Relaxed structures: Fm-3m MgO(100) on Fm-3m SnTe(100)

9 cells of MgO(100) on 4 of SnTe(100), with [01-1] along [011]; the film is strained by +1.0% and +1.0% in the plane and −0.3% along its normal. The learned potential PET-MAD placed the film on the substrate, for up to three pairs of terminations. DFT then relaxed up to 6 Å on each side of the interface, with the rest of the substrate held and the rest of the film rigid, and the same atoms of each slab alone.

The interface (81 Mg, 81 O, 28 Sn and 28 Te atoms), relaxed in r2SCAN+rVV10:
218
Lattice="8.9622 0 0 0 8.9622 0 0 0 53.76" pbc="T T F"
Te 2.231 2.232 7.447
Te 6.712 2.232 7.447
Te 2.231 6.713 7.447
Te 6.712 6.713 7.447
Sn 0 0.02 7.551
Sn 4.481 0.02 7.551
Sn 0 4.501 7.551
Sn 4.481 4.501 7.551
Sn 2.232 2.244 10.469
Sn 6.713 2.244 10.469
Te 4.465 4.472 10.534
Te 8.946 4.472 10.534
Sn 2.232 6.725 10.469
Sn 6.713 6.725 10.469
Te 4.465 8.953 10.534
Te 8.946 8.953 10.534
Sn 0 0 13.768
Sn 4.481 0 13.768
Te 2.24 2.24 13.768
Te 6.722 2.24 13.768
Sn 0 4.481 13.768
Sn 4.481 4.481 13.768
Te 2.24 6.722 13.768
Te 6.722 6.722 13.768
Te 0 0 16.937
Te 4.481 0 16.937
Sn 2.24 2.24 16.937
Sn 6.722 2.24 16.937
Te 0 4.481 16.937
Te 4.481 4.481 16.937
Sn 2.24 6.722 16.937
Sn 6.722 6.722 16.937
Sn 0 0 20.105
Sn 4.481 0 20.105
Te 2.24 2.24 20.105
Te 6.722 2.24 20.105
Sn 0 4.481 20.105
Sn 4.481 4.481 20.105
Te 2.24 6.722 20.105
Te 6.722 6.722 20.105
Te 8.948 0.002 23.331
Te 4.467 4.482 23.334
Te 8.946 4.482 23.312
Te 4.465 0.002 23.37
Sn 2.234 2.261 23.373
Sn 6.749 2.256 23.355
Sn 2.235 6.702 23.371
Sn 6.748 6.707 23.352
Sn 4.562 4.476 26.323
Sn 0.062 8.953 26.314
Sn 4.543 8.955 26.318
Te 2.22 2.244 26.376
Te 6.713 2.243 26.366
Sn 0.039 4.479 26.398
Te 2.221 6.717 26.376
Te 6.713 6.717 26.365
O 8.822 4.513 29.482
Mg 7.314 0.034 29.637
O 2.851 1.516 29.642
O 5.817 1.516 29.628
O 8.82 1.518 29.586
Mg 1.368 3.002 29.596
Mg 4.331 3.009 29.644
Mg 7.308 3.002 29.581
O 2.849 4.513 29.592
O 5.818 4.513 29.57
Mg 1.368 6.025 29.592
Mg 4.331 6.019 29.642
Mg 7.308 6.026 29.577
O 2.851 7.513 29.639
O 5.817 7.513 29.625
O 8.82 7.512 29.582
Mg 1.361 0.034 29.652
Mg 4.332 0.034 29.676
O 1.343 0.033 31.72
O 4.336 0.033 31.737
O 7.327 0.033 31.713
Mg 2.84 1.528 31.718
Mg 5.831 1.528 31.712
Mg 8.816 1.53 31.697
O 1.339 3.028 31.693
O 4.337 3.026 31.716
O 7.329 3.029 31.685
Mg 2.838 4.514 31.698
Mg 5.832 4.514 31.693
Mg 8.816 4.514 31.684
O 1.339 6 31.691
O 4.337 6.003 31.714
O 7.329 6 31.683
Mg 2.84 7.5 31.717
Mg 5.831 7.5 31.711
Mg 8.816 7.498 31.696
Mg 1.344 0.033 33.797
Mg 4.336 0.033 33.8
Mg 7.325 0.033 33.796
O 2.838 1.53 33.798
O 5.833 1.53 33.797
O 8.815 1.531 33.793
Mg 1.344 3.023 33.794
Mg 4.336 3.024 33.796
Mg 7.324 3.023 33.792
O 2.838 4.514 33.793
O 5.833 4.514 33.792
O 8.815 4.514 33.789
Mg 1.344 6.005 33.793
Mg 4.336 6.005 33.796
Mg 7.324 6.005 33.792
O 2.838 7.498 33.798
O 5.833 7.498 33.796
O 8.815 7.498 33.793
O 1.347 0.033 35.884
O 4.334 0.033 35.884
O 7.322 0.033 35.884
Mg 2.841 1.527 35.884
Mg 5.828 1.527 35.884
Mg 8.816 1.527 35.884
O 1.347 3.021 35.884
O 4.334 3.021 35.884
O 7.322 3.021 35.884
Mg 2.841 4.514 35.884
Mg 5.828 4.514 35.884
Mg 8.816 4.514 35.884
O 1.347 6.008 35.884
O 4.334 6.008 35.884
O 7.322 6.008 35.884
Mg 2.841 7.502 35.884
Mg 5.828 7.502 35.884
Mg 8.816 7.502 35.884
Mg 1.347 0.033 37.97
Mg 4.334 0.033 37.97
Mg 7.322 0.033 37.97
O 2.841 1.527 37.97
O 5.828 1.527 37.97
O 8.816 1.527 37.97
Mg 1.347 3.021 37.97
Mg 4.334 3.021 37.97
Mg 7.322 3.021 37.97
O 2.841 4.514 37.97
O 5.828 4.514 37.97
O 8.816 4.514 37.97
Mg 1.347 6.008 37.97
Mg 4.334 6.008 37.97
Mg 7.322 6.008 37.97
O 2.841 7.502 37.97
O 5.828 7.502 37.97
O 8.816 7.502 37.97
O 1.347 0.033 40.057
O 4.334 0.033 40.057
O 7.322 0.033 40.057
Mg 2.841 1.527 40.057
Mg 5.828 1.527 40.057
Mg 8.816 1.527 40.057
O 1.347 3.021 40.057
O 4.334 3.021 40.057
O 7.322 3.021 40.057
Mg 2.841 4.514 40.057
Mg 5.828 4.514 40.057
Mg 8.816 4.514 40.057
O 1.347 6.008 40.057
O 4.334 6.008 40.057
O 7.322 6.008 40.057
Mg 2.841 7.502 40.057
Mg 5.828 7.502 40.057
Mg 8.816 7.502 40.057
Mg 1.345 0.033 42.146
Mg 4.332 0.033 42.146
Mg 7.319 0.033 42.146
O 2.839 1.526 42.129
O 5.826 1.526 42.129
O 8.814 1.526 42.129
Mg 1.345 3.02 42.146
Mg 4.332 3.02 42.146
Mg 7.319 3.02 42.146
O 2.839 4.514 42.129
O 5.826 4.514 42.129
O 8.814 4.514 42.129
Mg 1.345 6.008 42.146
Mg 4.332 6.008 42.146
Mg 7.319 6.008 42.146
O 2.839 7.501 42.129
O 5.826 7.501 42.129
O 8.814 7.501 42.129
O 1.344 0.033 44.212
O 4.332 0.033 44.212
O 7.319 0.033 44.212
Mg 2.838 1.527 44.231
Mg 5.826 1.527 44.231
Mg 8.813 1.527 44.231
O 1.344 3.02 44.212
O 4.332 3.02 44.212
O 7.319 3.02 44.212
Mg 2.838 4.514 44.231
Mg 5.826 4.514 44.231
Mg 8.813 4.514 44.231
O 1.344 6.008 44.212
O 4.332 6.008 44.212
O 7.319 6.008 44.212
Mg 2.838 7.502 44.231
Mg 5.826 7.502 44.231
Mg 8.813 7.502 44.231
Mg 1.345 0.033 46.308
Mg 4.332 0.033 46.308
Mg 7.319 0.033 46.308
O 2.839 1.527 46.327
O 5.826 1.527 46.327
O 8.814 1.527 46.327
Mg 1.345 3.02 46.308
Mg 4.332 3.02 46.308
Mg 7.319 3.02 46.308
O 2.839 4.514 46.327
O 5.826 4.514 46.327
O 8.814 4.514 46.327
Mg 1.345 6.008 46.308
Mg 4.332 6.008 46.308
Mg 7.319 6.008 46.308
O 2.839 7.502 46.327
O 5.826 7.502 46.327
O 8.814 7.502 46.327

The strained slab of Fm-3m MgO(100) alone (81 Mg and 81 O atoms), relaxed in r2SCAN+rVV10:
162
Lattice="8.9622 0 0 0 8.9622 0 0 0 30.24" pbc="T T F"
O 2.838 1.527 6.741
O 5.825 1.527 6.741
O 8.812 1.527 6.741
O 2.838 4.515 6.741
O 5.825 4.515 6.741
O 8.812 4.515 6.741
O 2.838 7.502 6.741
O 5.825 7.502 6.741
O 8.812 7.502 6.741
Mg 1.344 0.034 6.783
Mg 4.331 0.034 6.783
Mg 7.319 0.034 6.783
Mg 1.344 3.021 6.783
Mg 4.331 3.021 6.783
Mg 7.319 3.021 6.783
Mg 1.344 6.008 6.783
Mg 4.331 6.008 6.783
Mg 7.319 6.008 6.783
O 1.344 0.034 8.858
O 4.332 0.034 8.858
O 7.319 0.034 8.858
Mg 2.838 1.527 8.851
Mg 5.825 1.527 8.851
Mg 8.813 1.527 8.851
O 1.344 3.021 8.858
O 4.332 3.021 8.858
O 7.319 3.021 8.858
Mg 2.838 4.515 8.851
Mg 5.825 4.515 8.851
Mg 8.813 4.515 8.851
O 1.344 6.008 8.858
O 4.332 6.008 8.858
O 7.319 6.008 8.858
Mg 2.838 7.502 8.851
Mg 5.825 7.502 8.851
Mg 8.813 7.502 8.851
Mg 1.344 0.034 10.945
Mg 4.332 0.034 10.945
Mg 7.319 0.034 10.945
O 2.838 1.527 10.944
O 5.825 1.527 10.944
O 8.813 1.527 10.944
Mg 1.344 3.021 10.945
Mg 4.332 3.021 10.945
Mg 7.319 3.021 10.945
O 2.838 4.515 10.944
O 5.825 4.515 10.944
O 8.813 4.515 10.944
Mg 1.344 6.008 10.945
Mg 4.332 6.008 10.945
Mg 7.319 6.008 10.945
O 2.838 7.502 10.944
O 5.825 7.502 10.944
O 8.813 7.502 10.944
O 1.344 0.034 13.034
O 4.332 0.034 13.034
O 7.319 0.034 13.034
Mg 2.838 1.527 13.034
Mg 5.825 1.527 13.034
Mg 8.813 1.527 13.034
O 1.344 3.021 13.034
O 4.332 3.021 13.034
O 7.319 3.021 13.034
Mg 2.838 4.515 13.034
Mg 5.825 4.515 13.034
Mg 8.813 4.515 13.034
O 1.344 6.008 13.034
O 4.332 6.008 13.034
O 7.319 6.008 13.034
Mg 2.838 7.502 13.034
Mg 5.825 7.502 13.034
Mg 8.813 7.502 13.034
Mg 1.344 0.034 15.12
Mg 4.332 0.034 15.12
Mg 7.319 0.034 15.12
O 2.838 1.527 15.12
O 5.825 1.527 15.12
O 8.813 1.527 15.12
Mg 1.344 3.021 15.12
Mg 4.332 3.021 15.12
Mg 7.319 3.021 15.12
O 2.838 4.515 15.12
O 5.825 4.515 15.12
O 8.813 4.515 15.12
Mg 1.344 6.008 15.12
Mg 4.332 6.008 15.12
Mg 7.319 6.008 15.12
O 2.838 7.502 15.12
O 5.825 7.502 15.12
O 8.813 7.502 15.12
O 1.344 0.034 17.206
O 4.332 0.034 17.206
O 7.319 0.034 17.206
Mg 2.838 1.527 17.206
Mg 5.825 1.527 17.206
Mg 8.813 1.527 17.206
O 1.344 3.021 17.206
O 4.332 3.021 17.206
O 7.319 3.021 17.206
Mg 2.838 4.515 17.206
Mg 5.825 4.515 17.206
Mg 8.813 4.515 17.206
O 1.344 6.008 17.206
O 4.332 6.008 17.206
O 7.319 6.008 17.206
Mg 2.838 7.502 17.206
Mg 5.825 7.502 17.206
Mg 8.813 7.502 17.206
Mg 1.342 0.033 19.295
Mg 4.329 0.033 19.295
Mg 7.317 0.033 19.295
O 2.836 1.527 19.279
O 5.824 1.527 19.279
O 8.811 1.527 19.279
Mg 1.342 3.021 19.295
Mg 4.329 3.021 19.295
Mg 7.317 3.021 19.295
O 2.836 4.514 19.279
O 5.824 4.514 19.279
O 8.811 4.514 19.279
Mg 1.342 6.008 19.295
Mg 4.329 6.008 19.295
Mg 7.317 6.008 19.295
O 2.836 7.502 19.279
O 5.824 7.502 19.279
O 8.811 7.502 19.279
O 1.342 0.033 21.362
O 4.329 0.033 21.362
O 7.316 0.033 21.362
Mg 2.836 1.527 21.381
Mg 5.823 1.527 21.381
Mg 8.811 1.527 21.381
O 1.342 3.021 21.362
O 4.329 3.021 21.362
O 7.316 3.021 21.362
Mg 2.836 4.515 21.381
Mg 5.823 4.515 21.381
Mg 8.811 4.515 21.381
O 1.342 6.008 21.362
O 4.329 6.008 21.362
O 7.316 6.008 21.362
Mg 2.836 7.502 21.381
Mg 5.823 7.502 21.381
Mg 8.811 7.502 21.381
Mg 1.342 0.033 23.458
Mg 4.329 0.033 23.458
Mg 7.317 0.033 23.458
O 2.836 1.527 23.477
O 5.824 1.527 23.477
O 8.811 1.527 23.477
Mg 1.342 3.021 23.458
Mg 4.329 3.021 23.458
Mg 7.317 3.021 23.458
O 2.836 4.514 23.477
O 5.824 4.514 23.477
O 8.811 4.514 23.477
Mg 1.342 6.008 23.458
Mg 4.329 6.008 23.458
Mg 7.317 6.008 23.458
O 2.836 7.502 23.477
O 5.824 7.502 23.477
O 8.811 7.502 23.477
